Relaxed point defects in Pd5Al6 (P-3m1)

Each is one defect in a periodic cell, named by the atoms that it adds and removes. Nearby atoms may have rearranged, and its site needn't be the most stable one. Unless it was free, the lattice is the bulk crystal's, which may come from another functional.

One Pd vacancy (Al42Pd34), relaxed in r2SCAN:
76
Lattice="-2.1344 -11.0905 0 -8.5375 7.3937 0 4.2687 0 -10.4697" pbc="T T T"
Al 2.132 -8.626 -9.699
Al -4.27 -4.923 -9.704
Al -0.002 -4.929 -9.705
Al -2.138 -1.238 -9.699
Al 2.138 -1.229 -9.7
Al -4.271 2.473 -9.697
Al 0.007 2.461 -9.696
Pd 0.012 -9.864 -8.71
Pd -2.15 -6.153 -8.72
Pd 2.131 -6.174 -8.722
Pd -4.28 -2.469 -8.711
Pd 0.014 -2.458 -8.72
Pd -2.135 1.228 -8.728
Pd -4.264 4.948 -8.717
Al -0.007 -7.391 -7.937
Al -6.402 -3.695 -7.852
Al -2.132 -3.692 -7.935
Al 2.138 -3.698 -7.939
Al -4.267 0.005 -7.931
Al -0.005 0 -7.935
Al -2.132 3.693 -7.934
Pd -4.272 -4.925 -7.057
Pd -0.001 -4.926 -7.075
Pd -6.404 -1.235 -7.057
Pd -2.143 -1.235 -7.069
Pd 2.14 -1.225 -7.057
Pd -4.268 2.477 -7.077
Pd 0.004 2.458 -7.071
Al 0.073 -9.898 -6.06
Al -2.121 -6.171 -6.077
Al -4.34 -2.506 -6.06
Al -0.011 -2.469 -6.078
Al -6.402 1.248 -6.076
Al -2.137 1.233 -6.075
Al -4.271 5.014 -6.064
Pd -4.288 -7.367 -5.237
Pd 0.02 -7.421 -5.232
Pd -2.163 -3.701 -5.232
Pd -4.283 -0.027 -5.233
Pd 0.028 0.004 -5.238
Pd -6.389 3.724 -5.237
Al -2.148 -8.616 -4.393
Al -4.341 -4.889 -4.41
Al 0.003 -4.93 -4.395
Al -6.401 -1.317 -4.406
Al -2.123 -1.227 -4.392
Al -4.27 2.449 -4.394
Al -6.332 6.203 -4.409
Pd -6.402 -6.159 -3.413
Pd -2.139 -6.155 -3.399
Pd -8.534 -2.468 -3.412
Pd -4.274 -2.471 -3.412
Pd 0.009 -2.462 -3.4
Pd -6.404 1.22 -3.393
Pd -2.133 1.229 -3.395
Al -6.405 -3.699 -2.618
Al -4.262 -7.396 -2.533
Al -2.129 -3.697 -2.534
Al -8.54 0.004 -2.536
Al -4.272 0.001 -2.531
Al -0.002 -0.005 -2.534
Al -6.404 3.692 -2.539
Pd -8.527 -4.924 -1.759
Pd -4.281 -4.923 -1.76
Pd -6.408 -1.251 -1.752
Pd -2.119 -8.634 -1.749
Pd -2.148 -1.239 -1.75
Pd -8.536 2.469 -1.742
Pd -4.265 2.477 -1.747
Al -6.401 -6.161 -0.771
Al -2.142 -6.158 -0.774
Al -8.537 -2.471 -0.765
Al -4.273 -2.468 -0.77
Al -6.401 1.224 -0.773
Al -2.133 1.232 -0.764
Al -8.534 4.935 -0.771

One Al vacancy (Al41Pd35), relaxed in r2SCAN:
76
Lattice="-2.1344 -11.0905 0 -8.5375 7.3937 0 4.2687 0 -10.4697" pbc="T T T"
Al 2.136 -8.624 -9.686
Al -4.267 -4.922 -9.696
Al -0.001 -4.928 -9.697
Al -2.136 -1.232 -9.717
Al 2.132 -1.23 -9.697
Al -4.268 2.46 -9.696
Al 0 2.46 -9.696
Pd 0.007 -9.849 -8.719
Pd -2.129 -6.166 -8.727
Pd 2.137 -6.166 -8.719
Pd -4.268 -2.461 -8.726
Pd -0.007 -2.46 -8.742
Pd -2.14 1.221 -8.734
Pd -4.268 4.936 -8.731
Al 0.003 -7.396 -7.917
Al -6.398 -3.691 -7.923
Al -2.133 -3.699 -7.927
Al 2.133 -3.69 -7.928
Al -4.271 0.001 -7.914
Al -0.002 0.001 -7.925
Al -2.134 3.694 -7.943
Pd -4.269 -4.928 -7.066
Pd 0.002 -4.934 -7.07
Pd -6.399 -1.228 -7.065
Pd -2.139 -1.233 -7.068
Pd 2.14 -1.22 -7.072
Pd -4.271 2.468 -7.07
Pd 0.002 2.463 -7.068
Al 0.013 -9.848 -6.071
Al -2.1 -6.181 -6.071
Al -4.283 -2.456 -6.073
Al 0.002 -2.464 -6.084
Al -6.4 1.216 -6.069
Al -2.169 1.212 -6.074
Al -4.271 4.969 -6.072
Pd -2.135 3.698 -5.265
Pd 0.043 -7.417 -5.21
Pd -2.134 -3.708 -5.222
Pd -6.403 -3.648 -5.216
Pd -4.309 -0.026 -5.203
Pd -0.01 0.006 -5.22
Pd -6.393 3.7 -5.229
Al -2.134 -8.617 -4.388
Al -4.277 -4.932 -4.387
Al 0.008 -4.935 -4.387
Al -2.142 -1.236 -4.387
Al -4.264 2.461 -4.389
Al -6.4 6.169 -4.388
Pd -6.407 -6.158 -3.39
Pd -2.128 -6.159 -3.393
Pd -8.553 -2.471 -3.424
Pd -4.258 -2.478 -3.423
Pd 0 -2.466 -3.389
Pd -6.4 1.244 -3.422
Pd -2.141 1.222 -3.395
Al -4.269 -7.395 -2.55
Al -6.407 -3.676 -2.56
Al -8.518 -0.008 -2.556
Al -4.289 -0.017 -2.552
Al -2.146 -3.692 -2.535
Al 0.01 0.008 -2.537
Al -6.402 3.683 -2.539
Pd -6.408 -1.235 -1.761
Pd -2.126 -8.618 -1.743
Pd -8.534 -4.926 -1.744
Pd -4.279 -4.925 -1.743
Pd -2.14 -1.231 -1.744
Pd -4.268 2.449 -1.743
Pd -8.537 2.464 -1.743
Al -6.406 -6.163 -0.773
Al -2.134 -6.161 -0.77
Al -8.535 -2.46 -0.787
Al -4.278 -2.461 -0.79
Al -6.403 1.223 -0.788
Al -2.13 1.233 -0.771
Al -8.537 4.93 -0.773
